Relaxed structures from a DFT study of the recoil ejection of F from the surface of amorphous HfO2 with 6.7 OH per nm², then modified (OH replaced by F: 0.8 per nm²)

They can include metastable forms, forms that only their symmetry keeps from distorting, and reference structures, such as a clean host or a free molecule. Many lattices were held, and may come from another functional. Learned potentials proposed many of the starting structures, and made any amorphous part.

A slab (1 F, 13 H, 28 Hf and 62 O atoms), relaxed in r2SCAN with the first 49 atoms held:
104
Lattice="11.0452 0 0 -0.3012 10.8186 0 0 0 26.5" pbc="T T F"
H 3.936 6.808 2
O 4.147 7.473 2.655
H 0.503 1.544 3.021
H 2.618 3.776 3.006
O 1.034 0.885 3.479
O 1.971 3.436 3.627
H 6.892 8.544 3.691
O 1.544 9.102 3.869
O 9.528 8.735 4.066
Hf 3.057 7.979 4.209
H 4.377 10.627 4.22
O 2.018 6.307 4.3
O 4.565 9.685 4.311
O 6.901 8.257 4.61
Hf -0.088 9.996 4.559
O 10.165 4.413 4.75
Hf 2.333 1.742 4.914
O 4.261 1.958 4.916
Hf 1.026 4.792 4.981
H 6.879 6.044 4.958
O 9.872 0.572 5.287
O 6.962 5.309 5.578
O 7.571 2.533 5.751
Hf 8.725 8.243 5.782
O 1.72 0.124 5.932
Hf 5.617 9.168 6.042
O 1.548 3.061 6.13
Hf 8.717 4.309 6.109
O 3.958 7.954 6.117
Hf 5.618 2.347 6.356
O 9.403 6.454 6.389
O 10.53 9.066 6.431
O 5.564 0.263 6.567
Hf 8.797 1.012 6.78
O 7.66 9.826 6.836
O 0.983 5.385 6.872
O 5.046 4.194 6.951
O 6.887 7.56 6.973
O 9.74 2.813 7.215
Hf 6.206 5.764 7.69
O 1.466 8.172 7.661
Hf 0.733 10.249 7.7
Hf -0.152 6.857 7.828
Hf 0.517 3.438 7.92
O 7.726 4.499 7.956
O 4.279 2.079 8.061
O 6.846 1.814 8.203
Hf 3.387 7.977 8.179
O 5.192 9.052 8.168
O 9.953 0.169 8.255
O 0.965 1.476 8.33
O 4.18 6.117 8.323
O 2.795 10.172 8.547
Hf 5.155 0.299 8.628
O 10.308 5.039 8.591
Hf 7.382 8.691 8.742
Hf 4.028 4.004 8.753
O 9.41 8.091 8.783
O 2.097 3.846 9.147
O 6.748 6.881 9.459
O 6.68 10.449 9.485
Hf 7.474 3.125 9.608
O 5.768 4.24 9.603
O 0.451 9.909 9.72
O 0.396 6.867 9.906
Hf 10.785 1.064 9.978
O 8.855 1.724 10.244
O -0.069 3.152 10.22
O 3.011 8.11 10.232
O 4.417 0.18 10.513
Hf 10.226 5.151 10.57
Hf 10.16 8.595 10.736
Hf 2.25 10.092 10.744
O 8.284 4.696 10.792
O 7.947 8.758 10.817
H 5.787 4.895 10.904
O 3.193 5.194 10.998
Hf 7.913 0.132 11.122
O 1.566 1.225 11.054
O 6.563 1.864 11.081
Hf 1.86 3.324 11.148
O 3.892 2.858 11.305
Hf 7.434 6.69 11.369
Hf 1.926 6.801 11.36
O 9.622 10.517 11.363
O 9.468 6.836 11.587
O 0.749 5.05 11.797
O 5.865 5.344 11.826
O 0.991 8.61 11.84
Hf 4.935 1.329 12.079
O 3.121 10.681 12.684
O 6.248 10.708 12.684
Hf 4.184 4.654 12.762
O 6.726 7.639 12.973
H 6.17 9.787 13.004
O 2.971 6.443 13.146
O 2.351 3.603 13.224
H 2.533 10.719 13.448
O 5.046 2.807 13.579
H 1.677 4.168 13.627
H 6.195 7.143 13.613
H 3.123 6.916 13.971
H 5.527 2.936 14.403
F 4.942 5.367 14.433
